Relaxed structures: amorphous SiO2/HfO2 with an oxide layer of 75% W and 25% Te

Each slab has the added oxide between SiO2 below and HfO2 above. Learned potentials melted, quenched and relaxed it. DFT then relaxed only its middle, for up to 12 steps.

A slab (Hf24O118Si24Te2W6), relaxed in r2SCAN:
174
Lattice="10.5 0 0 0 10.5 0 0 0 30" pbc="T T F"
O 6.88 1.986 5.138
O 9.453 3.037 5.128
O 0.9 5.006 5.232
O 8.8 5.603 5.353
O 7.811 8.13 5.373
O 8.746 0.333 5.511
O 3.539 5.602 5.529
O 6.226 5.941 5.632
Si 8.409 1.913 5.714
Si 9.922 4.499 5.748
O 1.839 7.519 5.742
O 4.389 0.881 5.791
O 4.967 3.49 5.837
Si 2.026 5.938 5.995
Si 7.684 6.596 5.975
O 2.057 10.131 6.043
Si 5.539 1.998 6.061
Si 4.941 5.082 6.148
O 10.185 8.838 6.061
Si 8.664 9.329 6.122
Si 1.22 8.806 6.485
Si 3.386 0.126 6.832
O 8.416 2.32 7.285
O 10.035 4.465 7.377
O 3.985 9.291 7.518
O 5.978 1.661 7.607
O 1.813 5.718 7.596
O 7.998 6.759 7.589
O 8.048 9.364 7.642
O 4.933 5.23 7.751
O 3.024 1.074 8.076
O 1.264 8.725 8.106
O 1.68 3.224 8.174
Si 0.859 4.606 8.291
O 5.887 7.891 8.3
Si 7.259 2.281 8.4
Si 7.469 8.053 8.441
O 10.162 0.114 8.85
Si 4.512 8.521 8.819
Si 2.828 2.411 8.924
O 6.809 3.735 8.92
O 4.219 3.175 9.124
Si 5.307 4.352 9.052
Si 0.692 9.459 9.365
O 7.702 1.262 9.531
O 0.376 4.912 9.803
O 3.636 7.538 9.826
O 4.929 9.821 9.785
Si 9.18 0.812 9.936
O 7.875 8.049 10.045
O 10.407 8.251 10.083
O 2.282 2.137 10.403
O 5.282 5.164 10.448
O 1.804 10.065 10.351
O 9.991 2.088 10.459
Si 9.112 8.604 10.983
O 2.493 5.43 11.102
O 8.954 10.209 11.099
Si 2.181 0.816 11.31
Si 0.948 4.941 11.321
Si 3.172 6.913 11.296
Si 4.947 10.224 11.338
O 6.37 0.37 11.811
O 3.685 0.602 11.851
Si 10.351 2.215 12.042
O 6.388 3.093 11.966
O 2.008 7.824 12.049
O 4.755 8.836 12.113
O 0.665 3.596 12.159
W 5.602 4.653 12.277
O 0.226 5.978 12.321
O 0.983 1.06 12.388
O 4.343 6.537 12.431
O 9.647 8.211 12.469
O 8.88 2.064 12.702
Si 0.575 7.471 12.797
O 6.877 5.575 12.935
W 7.1 1.412 13.19
O 4.54 4.119 13.664
W 5.208 7.933 13.69
O 6.886 8.101 13.681
O 5.446 1.545 13.958
O 7.762 0.267 14.287
O 0.882 7.671 14.396
O 7.318 3.042 14.559
O 4.657 9.337 14.695
O 10.233 2.702 15.063
O 4.829 6.721 15.102
Hf 4.878 2.94 15.324
W 8.717 3.151 15.715
O 3.18 2.378 16.01
O 9.173 7.795 16.01
Te 0.422 7.076 16.194
O 8.838 4.788 16.434
O 5.533 4.51 16.471
Hf 4.984 10.081 16.547
O 5.795 1.516 16.622
O 7.1 9.346 16.784
W 4.889 6.179 16.898
Te 8.947 9.52 16.906
O 8.324 2.064 17.096
O 3.216 5.679 17.136
O 0.905 8.613 17.149
O 4.978 8.203 17.232
O 3.172 10.305 17.278
O 6.923 6.499 17.373
Hf 2.676 1.781 17.851
O 0.571 0.771 18.188
O 1.359 3.219 18.413
Hf 8.102 5.207 18.403
O 10.154 6.252 18.372
Hf 6.592 1.822 18.483
O 4.361 2.586 18.618
O 8.715 8.759 18.637
Hf 6.594 8.139 18.701
O 5.762 10.386 18.657
O 5.033 6.535 18.817
O 9.485 3.746 19.034
O 6.7 3.792 18.99
Hf 1.879 9.239 19.008
Hf 1.414 5.172 19.052
O 2.192 7.085 19.099
W 10.099 2.02 19.201
O 8.465 1.254 19.415
O 2.82 0.562 19.637
O 7.909 6.665 19.794
O 3.138 4.854 20.128
Hf 9.807 7.226 20.225
Hf 4.875 3.711 20.277
O 3.363 8.784 20.325
Hf 4.586 10.425 20.342
Hf 3.908 6.798 20.411
O 0.492 8.831 20.432
O 5.852 8.686 20.592
O 5.681 1.781 20.659
O 0.419 1.881 20.711
O 0.454 5.592 20.72
O 5.568 5.436 20.878
O 4.515 0.089 22.401
O 9.764 0.086 22.397
O 4.514 3.586 22.401
O 9.763 3.582 22.393
O 4.514 7.087 22.4
O 9.762 7.085 22.393
O 1.795 0.085 22.592
O 7.045 0.091 22.595
O 1.794 3.588 22.588
O 7.043 3.589 22.595
O 1.793 7.086 22.593
O 7.043 7.09 22.6
Hf 0.68 1.836 22.874
Hf 5.929 1.839 22.884
Hf 0.681 5.335 22.875
Hf 5.931 5.339 22.885
Hf 0.681 8.836 22.877
Hf 5.932 8.84 22.883
Hf 3.267 0.086 23.984
Hf 8.518 0.088 23.984
Hf 3.265 3.586 23.984
Hf 8.519 3.586 23.982
Hf 3.268 7.085 23.985
Hf 8.521 7.087 23.985
O 9.817 5.334 24.35
O 2.122 1.839 24.4
O 4.565 1.836 24.361
O 7.374 1.84 24.409
O 9.817 1.837 24.353
O 2.122 5.336 24.405
O 4.566 5.338 24.359
O 7.376 5.337 24.411
O 2.123 8.837 24.406
O 4.565 8.836 24.356
O 7.375 8.842 24.41
O 9.817 8.831 24.352

A slab (Hf24O118Si24Te2W6), relaxed in r2SCAN:
174
Lattice="10.5 0 0 0 10.5 0 0 0 31" pbc="T T F"
O 8.882 0.385 5.203
O 0.942 1.291 5.296
O 3.593 0.827 5.43
O 0.524 9.231 5.426
O 6.196 0.616 5.515
O 0.556 6.672 5.657
Si 10.387 0.167 5.783
O 2.601 3.229 5.938
Si 7.65 1.052 6.049
Si 2.325 1.642 6.039
O 7.774 2.646 5.996
O 9.667 4.363 6.154
O 2.803 8.039 6.162
O 5.389 7.23 6.345
Si 1.197 8.036 6.278
Si 4.857 0.524 6.414
O 7.023 5.058 6.419
O 4.294 5.002 6.75
Si 0.125 5.529 6.724
Si 8.195 3.984 6.775
Si 5.708 5.776 7.007
Si 4.173 8.086 7.023
O 4.696 9.592 7.115
Si 2.924 4.26 7.153
O 10.269 0.291 7.393
O 1.544 5.079 7.384
O 7.701 0.554 7.601
O 2.305 1.253 7.642
O 4.858 1.587 7.672
O 9.619 6.216 7.818
O 0.794 8.129 7.876
O 8.791 8.791 8.298
Si 8.999 10.402 8.303
O 8.339 3.732 8.372
Si 3.509 1.893 8.549
O 3.883 7.493 8.516
O 3.242 3.494 8.558
O 5.988 5.991 8.594
Si 9.894 7.629 8.554
Si 5.039 6.941 9.541
O 9.247 0.438 9.774
O 3.621 1.342 10.034
Si 8.63 3.689 9.953
O 9.919 7.32 10.131
O 5.88 8.241 10.078
O 10.161 3.162 10.24
O 7.693 2.47 10.579
O 8.412 5.165 10.632
O 4.406 6.078 10.775
Si 8.368 1.03 10.989
Si 8.969 6.59 11.234
O 7.316 10.32 11.345
Si 6.679 8.787 11.384
Si 3.193 1.404 11.59
O 1.639 1.886 11.656
Si 0.161 2.53 11.679
O 1.898 5.584 11.685
O 7.838 7.686 11.672
Si 3.331 6.297 11.985
O 9.514 1.414 12.104
O 3.144 7.893 12.072
O 3.394 10.415 12.152
O 4.216 2.362 12.425
O 9.938 6.324 12.506
O 0.129 3.82 12.645
O 5.583 8.9 12.588
Si 0.682 5.325 12.752
Si 3.948 9.069 12.832
O 7.246 5.416 13.374
O 3.786 5.759 13.475
O 6.887 2.659 13.856
O 1.294 5.551 14.241
Hf 4.725 2.429 14.293
O 3.703 9.004 14.404
W 7.13 4.278 14.632
O 3.106 1.176 14.693
O 0.523 2.35 14.701
O 3.034 3.578 14.732
Si 2.828 5.213 14.697
Te 7.345 10.324 14.674
O 5.613 0.572 15.023
O 5.438 4.31 15.159
O 8.354 1.078 15.591
W 1.813 2.122 15.769
O 8.421 4.759 15.906
O 7.457 8.921 15.901
Hf 3.823 10.121 16.041
O 3.007 5.732 16.223
O 1.282 0.571 16.556
O 1.826 3.548 16.993
O 3.822 1.408 17.089
O 9.86 2.809 17.14
O 5.069 8.956 17.153
O 7.548 6.871 17.27
O 2.544 9.183 17.29
W 8.608 1.682 17.429
O 7.149 2.82 17.393
Te 9.092 5.849 17.375
O 0.112 8.298 17.64
O 9.723 0.183 17.746
O 4.599 4.114 17.698
O 7.061 0.005 17.892
W 3.045 4.746 17.915
W 6.984 8.754 17.882
W 0.815 9.806 18.143
Hf 3.766 8.513 18.828
O 8.702 4.864 18.933
O 3.063 6.329 18.877
Hf 3.772 1.622 19.095
O 8.255 8.552 19.133
O 1.774 0.793 19.174
O 5.779 7.964 19.198
O 8.45 1.816 19.314
Hf 6.92 3.365 19.413
O 2.638 3.567 19.402
O 6.059 5.094 19.566
O 1.817 8.704 19.568
O 4.01 10.233 19.668
O 5.51 2.155 19.767
O 10.336 10.112 20.108
O 10.281 6.781 20.381
O 10.374 3.223 20.557
Hf 5.535 6.551 20.634
Hf 9.424 1.373 21.039
Hf 9.524 4.988 20.994
O 3.814 8.016 21.007
Hf 9.355 8.505 20.99
Hf 1.948 10.284 21.058
O 3.281 1.637 21.248
Hf 1.934 6.926 21.212
Hf 1.795 3.165 21.292
O 7.86 3.463 21.298
O 3.852 5.372 21.266
O 7.565 6.801 21.327
O 8.157 10.261 21.51
O 1.098 5.086 21.634
O 0.838 1.333 21.796
O 0.933 8.576 21.878
O 5.409 10.287 22.538
O 5.39 3.252 22.597
O 5.392 6.789 22.704
Hf 4.427 1.513 23.046
O 8.848 1.668 23.011
O 8.931 5.096 22.959
O 8.871 8.384 23.002
O 2.943 10.2 23.037
O 2.885 3.351 23.096
Hf 4.424 4.955 23.137
O 2.86 6.903 23.113
Hf 4.42 8.578 23.138
Hf 7.35 3.293 23.387
Hf 7.349 6.796 23.387
Hf 7.35 10.294 23.39
O 6.46 1.544 24.012
O 0.435 3.284 24.044
O 6.461 5.044 24.005
O 0.434 6.79 24.046
O 6.459 8.544 24.014
O 0.434 10.288 24.055
Hf 9.873 5.042 24.747
Hf 9.872 1.542 24.76
Hf 9.872 8.542 24.756
O 3.512 1.54 24.933
O 3.514 5.044 24.932
O 3.516 8.542 24.943
Hf 2.186 3.289 24.98
Hf 2.187 6.791 24.982
Hf 2.187 10.288 24.985
O 8.658 3.292 25.107
O 8.656 6.786 25.102
O 8.655 10.288 25.113
O 1.146 1.542 25.829
O 1.147 5.037 25.82
O 1.145 8.537 25.827

A slab (Hf24O118Si24Te2W6), relaxed in r2SCAN:
174
Lattice="10.5 0 0 0 10.5 0 0 0 31" pbc="T T F"
O 8.595 2.858 5.435
O 0.786 3.398 5.611
O 10.207 0.818 5.699
O 5.875 2.416 5.756
O 2.65 5.409 5.773
O 3.262 2.797 5.91
Si 10.053 2.413 6.037
O 3.583 8.041 5.983
O 1.741 9.798 5.975
O 4.184 0.282 6.195
Si 7.246 3.088 6.336
Si 2.167 3.931 6.314
Si 4.482 1.883 6.44
O 9.866 8.601 6.393
O 5.073 6.066 6.547
Si 0.245 10.005 6.509
O 7.181 4.684 6.619
Si 3.532 6.531 6.587
O 7.477 7.368 6.585
Si 3.209 9.513 6.571
Si 6.567 6.095 7.122
Si 8.673 8.107 7.417
O 10.048 2.59 7.647
O 7.49 2.323 7.745
O 2.063 4.099 7.949
O 4.572 2.184 8.03
O 2.935 6.519 8.108
O 0.291 10.341 8.1
O 3.147 9.309 8.173
O 8.343 9.506 8.212
Si 8.811 2.454 8.667
O 6.499 6.269 8.743
O 8.938 7.068 8.686
Si 2.335 5.307 9.019
Si 9.527 10.202 9.109
O 8.975 1.14 9.58
Si 4.589 1.819 9.608
O 8.831 3.716 9.643
O 4.747 0.213 9.734
Si 7.699 6.714 9.741
Si 3.614 9.553 9.69
O 0.905 5.416 9.803
O 3.125 2.233 10.137
O 3.459 5.186 10.174
O 4.311 8.28 10.434
O 9.9 9.357 10.42
O 2.318 9.964 10.591
O 5.641 2.507 10.664
O 7.67 8.019 10.685
O 7.561 5.533 10.852
Si 8.44 4.224 11.122
Si 0.72 4.789 11.304
O 1.142 3.219 11.402
Si 8.903 8.698 11.525
Si 2.608 2.58 11.622
Si 3.322 5.326 11.789
O 9.741 4.803 11.88
O 7.759 3.067 11.999
Si 4.508 8.132 12.048
Si 6.286 2.402 12.184
O 1.779 5.682 12.173
Si 2.297 10.157 12.212
O 3.524 3.779 12.255
O 4.303 6.51 12.333
O 9.708 7.644 12.442
O 8.242 9.854 12.423
O 2.622 1.228 12.517
O 6.187 0.86 12.633
O 5.893 8.67 12.641
O 3.373 9.055 12.763
O 0.934 9.76 12.983
Si 6.802 9.94 13.134
O 5.67 3.212 13.473
Te 0.705 7.938 13.748
Te 5.462 4.886 14.406
O 3.651 4.897 14.691
O 6.975 9.836 14.726
O 9.97 8.683 14.99
O 1.113 5.991 15.165
O 1.798 8.514 15.541
O 1.444 3.424 15.595
O 10.295 0.836 15.729
O 4.674 8.668 15.668
O 6.022 4.305 16.081
O 5.267 0.915 16.215
O 9.17 3.486 16.335
W 2.189 5.222 16.299
W 0.476 9.679 16.348
W 5.925 9.848 16.321
W 0.098 2.556 16.413
O 3.345 6.522 16.809
O 3.534 3.8 17.141
O 2.03 10.255 17.095
Hf 3.262 8.517 17.224
O 7.201 9.621 17.627
W 5.184 3.953 17.809
O 1.186 5.352 17.776
O 10.314 9.076 17.824
O 6.23 2.551 18.041
O 4.845 9.351 18.017
O 0.593 2.318 18.066
O 5.768 5.591 18.427
O 2.634 8.142 19.171
O 7.857 7.037 19.536
Hf 6.294 9.594 19.543
O 4.625 3.641 19.615
O 7.504 0.734 19.711
O 2.212 0.577 19.806
O 10.039 4.046 19.824
O 10.222 0.493 19.876
O 5.014 0.64 19.883
O 2.08 3.918 19.852
Hf 0.887 5.576 19.927
O 0.068 7.485 19.91
O 5.417 7.609 19.999
Hf 1.029 9.36 20.006
O 7.155 4.229 20.062
Hf 0.98 2.215 20.162
Hf 6.265 2.272 20.185
W 6.512 6.049 20.198
O 7.755 9.162 21.07
O 2.537 5.971 21.16
Hf 3.693 7.689 21.194
Hf 3.596 0.527 21.32
Hf 8.811 0.491 21.271
Hf 3.506 4.006 21.294
Hf 9.05 7.571 21.277
Hf 8.8 4.04 21.376
O 2.397 9.218 21.521
O 7.725 2.291 21.613
O 5.09 5.714 21.579
O 2.451 2.273 21.654
O 10.241 5.726 21.741
O 7.673 5.955 21.718
O 4.934 9.348 21.733
O 10.214 2.324 21.768
O 4.968 2.368 21.789
O 10.231 9.28 21.751
O 3.843 0.553 23.415
O 9.094 0.559 23.409
O 3.84 4.057 23.413
O 9.088 4.059 23.41
O 3.842 7.557 23.416
O 9.091 7.551 23.413
O 1.119 0.552 23.611
O 6.371 0.553 23.602
O 1.117 4.053 23.616
O 6.367 4.053 23.603
O 1.119 7.547 23.614
O 6.369 7.554 23.604
Hf 0.004 2.303 23.897
Hf 5.253 2.303 23.894
Hf 0.003 5.8 23.903
Hf 5.253 5.803 23.893
Hf 0.006 9.3 23.896
Hf 5.252 9.304 23.897
Hf 2.59 0.551 25.001
Hf 7.84 0.553 24.992
Hf 2.591 4.051 25.002
Hf 7.837 4.053 24.994
Hf 2.59 7.55 25.003
Hf 7.838 7.552 24.995
O 1.442 2.301 25.427
O 3.883 2.302 25.367
O 6.69 2.303 25.42
O 9.131 2.305 25.365
O 1.444 5.8 25.433
O 3.886 5.803 25.369
O 6.691 5.803 25.419
O 9.132 5.802 25.374
O 1.442 9.299 25.426
O 3.884 9.305 25.372
O 6.691 9.304 25.421
O 9.132 9.306 25.363

A slab (Hf24O118Si24Te2W6), relaxed in r2SCAN:
174
Lattice="10.5 0 0 0 10.5 0 0 0 31" pbc="T T F"
O 2.804 2.815 5.472
O 8.186 3.61 5.454
O 5.684 2.677 5.62
O 4.209 0.537 5.683
O 9.304 6.249 5.71
O 7.726 0.898 5.838
O 0.268 4.088 5.793
O 0.856 7.983 5.895
Si 4.201 2.12 6.045
Si 7.235 2.443 6.128
Si 9.264 4.665 6.127
O 8.827 8.846 6.136
O 6.186 9.282 6.116
O 3.549 8.567 6.203
Si 1.425 3.113 6.364
Si 9.853 7.605 6.446
Si 4.667 9.713 6.504
Si 7.643 9.903 6.529
O 0.707 1.694 6.758
Si 2.077 8.446 6.879
O 1.689 9.894 7.483
O 4.124 2.274 7.651
O 1.978 3.761 7.749
O 8.797 4.752 7.681
O 7.365 2.613 7.75
Si 0.971 0.713 8.041
O 2.145 7.383 8.111
O 10.065 7.369 8.073
O 4.688 10.034 8.092
O 7.71 10.076 8.14
Si 2.926 2.761 8.618
Si 7.881 3.848 8.668
O 10.11 0.345 8.803
O 1.993 1.491 9.048
Si 0.854 7.152 9.076
O 6.603 4.583 9.296
Si 8.641 10.456 9.398
Si 4.682 10.076 9.678
O 8.904 3.426 9.832
O 3.541 3.602 9.819
O 0.934 5.711 9.818
O 4.654 1.093 10.261
O 7.896 1.084 10.309
O 0.801 8.208 10.324
O 8.8 9.225 10.44
O 3.412 9.313 10.362
O 5.971 9.366 10.391
O 6.182 6.809 10.477
Si 6.485 5.269 10.756
Si 8.972 3.864 11.388
Si 3.789 3.978 11.356
Si 1.078 5.295 11.394
Si 6.041 8.097 11.411
O 7.897 5.086 11.548
O 5.242 4.639 11.559
O 0.002 4.163 11.721
O 2.586 4.924 11.795
Si 4.653 1.328 11.88
Si 7.703 1.354 11.912
Si 0.779 8.078 11.948
Si 3.515 9.142 11.992
Si 8.601 9.161 12.054
O 6.168 1.578 12.331
O 3.774 2.627 12.255
O 8.515 2.663 12.341
O 4.671 8.037 12.281
O 0.721 6.531 12.351
O 7.339 8.198 12.365
O 4.016 0.048 12.618
O 2.091 8.755 12.587
O 8.288 0.093 12.708
O 9.993 8.695 12.687
O 1.411 3.076 13.943
O 3.622 4.627 14.771
O 3.451 1.435 15.088
W 2.672 3.096 15.071
O 6.994 1.447 15.502
O 8.48 8.037 15.585
O 9.822 1.683 15.769
O 5.895 6.109 15.792
O 5.697 9.57 15.89
O 0.777 9.136 16.075
Hf 5.167 1.132 16.25
O 4.894 3.164 16.326
W 10.15 7.889 16.431
W 4.748 5.027 16.489
O 0.497 6.317 16.479
W 8.393 1.607 16.708
O 1.919 3.443 16.707
Te 7.015 8.699 16.827
O 3.273 5.894 17.109
O 8.082 3.177 17.328
O 8.082 10.163 17.251
O 3.609 0.255 17.698
Hf 1.468 5.054 17.906
Te 1.761 0.512 18.055
O 5.897 1.232 18.12
O 9.656 8.134 18.105
O 5.438 4.84 18.203
O 10.345 4.21 18.49
O 9.677 1.306 18.551
O 1.276 9.618 19.271
O 2.472 1.557 19.543
O 2.6 4.338 19.532
Hf 4.674 1.008 19.585
O 0.718 6.426 19.677
O 6.01 9.351 19.78
Hf 4.592 4.944 19.962
O 3.497 6.846 19.978
O 5.889 6.775 19.996
O 8.225 2.86 20.142
O 8.692 6.461 20.062
O 8.745 10 20.113
Hf 9.88 8.155 20.161
O 3.697 9.726 20.202
W 9.492 1.371 20.317
O 4.863 2.923 20.303
Hf 9.837 4.713 20.286
W 4.753 8.183 20.6
O 0.223 2.745 20.678
O 0.294 0.453 21.294
O 5.928 0.972 21.304
Hf 2.19 3.104 21.256
Hf 1.957 6.44 21.379
Hf 2.02 10 21.402
Hf 6.752 2.875 21.515
O 6.007 4.769 21.48
Hf 7.285 6.383 21.51
O 0.831 8.209 21.541
Hf 7.22 9.898 21.465
O 0.821 4.803 21.676
O 3.338 4.774 21.906
O 8.489 8.184 21.881
O 8.329 1.193 21.952
O 3.014 1.27 21.956
O 8.465 4.725 21.962
O 3.326 8.182 21.983
O 5.88 8.229 22.05
O 2.044 2.959 23.585
O 7.295 2.967 23.588
O 2.049 6.465 23.584
O 7.297 6.464 23.589
O 2.047 9.971 23.588
O 7.299 9.964 23.589
O 4.573 2.962 23.782
O 9.823 2.965 23.784
O 4.575 6.465 23.785
O 9.825 6.463 23.778
O 4.577 9.965 23.779
O 9.825 9.964 23.786
Hf 3.458 1.213 24.072
Hf 8.711 1.214 24.072
Hf 3.462 4.713 24.068
Hf 8.709 4.714 24.073
Hf 3.463 8.216 24.07
Hf 8.711 8.213 24.073
Hf 0.796 2.963 25.171
Hf 6.044 2.963 25.172
Hf 0.797 6.462 25.167
Hf 6.048 6.463 25.175
Hf 0.797 9.964 25.174
Hf 6.046 9.964 25.172
O 2.09 1.215 25.548
O 7.338 1.216 25.543
O 2.091 4.713 25.538
O 7.34 4.715 25.547
O 2.091 8.216 25.54
O 7.341 8.214 25.545
O 4.897 1.213 25.598
O 10.148 1.214 25.6
O 4.899 4.714 25.597
O 10.15 4.716 25.597
O 4.9 8.217 25.6
O 10.15 8.211 25.598

A slab (Hf24O118Si24Te2W6), relaxed in r2SCAN:
174
Lattice="10.5 0 0 0 10.5 0 0 0 31" pbc="T T F"
O 7.322 1.73 5.478
O 6.641 9.567 5.558
O 9.236 10.458 5.587
O 7.495 7.1 5.744
O 0.609 8.67 5.703
O 7.77 4.581 5.796
O 1.306 0.767 5.947
Si 7.697 0.242 6.03
O 10.034 6.24 6.009
O 4.83 7.526 6.146
O 2.22 6.694 6.203
Si 0.179 10.134 6.241
Si 6.352 8.117 6.29
O 3.028 2.708 6.417
Si 7.357 3.101 6.385
Si 8.454 5.959 6.386
O 4.219 4.967 6.506
Si 0.727 7.261 6.504
Si 3.73 6.478 6.77
O 5.844 3.1 7.002
Si 1.938 1.7 7.119
Si 4.263 3.494 7.173
O 8.655 2.882 7.313
O 7.672 0.173 7.664
O 0.671 2.4 7.919
O 6.643 8.289 7.873
O 0.143 10.117 7.872
O 8.443 6.073 8.019
O 0.541 7.594 8.104
O 2.887 0.908 8.205
O 3.634 6.554 8.368
Si 9.725 2.888 8.501
Si 7.491 9.409 8.673
O 3.903 3.24 8.765
Si 0.024 8.908 8.952
O 10.012 4.357 9.135
O 8.914 8.855 9.225
Si 3.506 1.772 9.489
Si 9.128 5.683 9.472
O 9.051 1.98 9.651
Si 3.64 6.749 9.946
O 6.588 9.803 9.897
O 4.886 1.264 10.224
O 0.894 8.935 10.277
O 10.08 6.657 10.409
O 4.225 8.198 10.417
O 7.892 5.408 10.488
O 2.302 1.684 10.61
O 4.593 5.595 10.564
O 2.169 6.614 10.64
Si 6.058 0.369 10.95
Si 0.849 7.459 11.031
Si 8.805 1.949 11.249
O 7.395 1.136 11.501
O 10.266 1.457 11.797
Si 1.393 1.512 11.973
O 8.537 3.365 11.951
Si 7.86 4.827 12.011
Si 4.617 8.496 11.976
Si 4.948 5.572 12.146
O 5.377 9.923 12.088
O 6.287 4.719 12.446
O 5.29 7.123 12.561
O 0.797 7.989 12.573
O 1.665 0.126 12.788
O 1.854 2.821 12.823
O 3.602 4.959 12.843
O 3.29 8.603 12.863
O 8.754 5.673 13.067
Si 1.824 9.087 13.255
Si 2.248 4.267 13.431
O 0.913 5.185 13.448
O 6.869 8.996 14.242
W 9.842 5.342 14.645
O 1.709 8.861 14.878
O 9.164 3.816 15.016
O 2.71 4.01 14.981
O 3.401 1.367 15.146
O 8.936 6.598 15.629
O 4.238 9.059 15.56
W 6.087 9.37 15.707
O 5.274 3.45 15.792
O 0.639 5.288 16.018
O 6.473 0.544 16.094
W 3.531 2.778 16.075
Te 2.813 7.864 16.144
O 9.991 10.365 16.29
Te 8.445 1.636 16.709
O 6.816 8.293 16.931
O 6.544 5.627 17.216
O 1.221 8.097 17.238
O 2.058 2.765 17.31
O 7.268 3.02 17.438
W 5.78 4.083 17.538
Hf 8.21 6.879 17.54
O 4.001 4.619 17.623
O 1.834 0.149 17.697
O 4.462 1.968 17.707
O 9.919 2.417 17.744
W 0.302 9.667 17.663
Hf 0.617 4.303 17.762
O 3.658 8.402 17.962
O 9.296 5.238 18.11
O 9.336 8.461 18.2
O 8.182 0.697 18.283
Hf 2.965 1.464 18.8
O 1.901 5.376 18.798
O 5.562 3.948 19.439
O 10.482 10.286 19.428
O 5.791 9.38 19.548
O 7.648 6.729 19.557
O 0.06 3.612 19.743
W 4.081 8.661 19.717
Hf 9.375 1.68 19.806
Hf 3.624 5.009 19.776
O 4.778 6.761 19.787
O 3.443 10.386 19.93
O 10.17 6.86 20.08
O 2.812 2.928 20.159
Hf 9.032 5.125 20.2
O 8.054 3.117 20.276
Hf 9.174 8.742 20.357
O 2.571 7.981 20.559
O 8.264 0.203 20.769
Hf 6.33 6.808 21.233
Hf 6.371 3.467 21.334
Hf 6.429 10.206 21.334
Hf 1.211 3.445 21.397
O 2.392 5.216 21.385
Hf 1.144 6.873 21.387
O 7.583 8.42 21.55
O 5.6 1.583 21.631
O 10.473 1.832 21.602
O 7.564 5.203 21.596
O 5.043 5.015 21.726
O 4.998 8.57 21.727
O 10.367 5.039 21.832
O 10.442 8.56 21.84
O 6.309 3.337 23.447
O 6.31 6.833 23.445
O 6.311 10.334 23.447
O 1.06 3.332 23.454
O 1.062 6.838 23.453
O 1.062 10.334 23.457
O 3.779 3.335 23.639
O 9.034 3.336 23.647
O 3.784 6.835 23.647
O 9.032 6.838 23.642
O 3.783 10.337 23.64
O 9.036 10.335 23.647
Hf 4.899 1.587 23.926
Hf 10.151 1.586 23.939
Hf 4.897 5.084 23.928
Hf 10.147 5.088 23.932
Hf 4.9 8.587 23.927
Hf 10.152 8.585 23.938
Hf 2.313 3.333 25.037
Hf 7.56 3.335 25.033
Hf 2.313 6.835 25.037
Hf 7.56 6.834 25.032
Hf 2.318 10.334 25.038
Hf 7.563 10.333 25.033
O 1.019 1.586 25.414
O 6.267 1.587 25.4
O 1.015 5.089 25.405
O 6.263 5.085 25.404
O 1.021 8.584 25.412
O 6.267 8.586 25.401
O 3.463 1.585 25.456
O 8.708 1.585 25.46
O 3.458 5.081 25.457
O 8.706 5.087 25.456
O 3.464 8.588 25.456
O 8.709 8.583 25.46
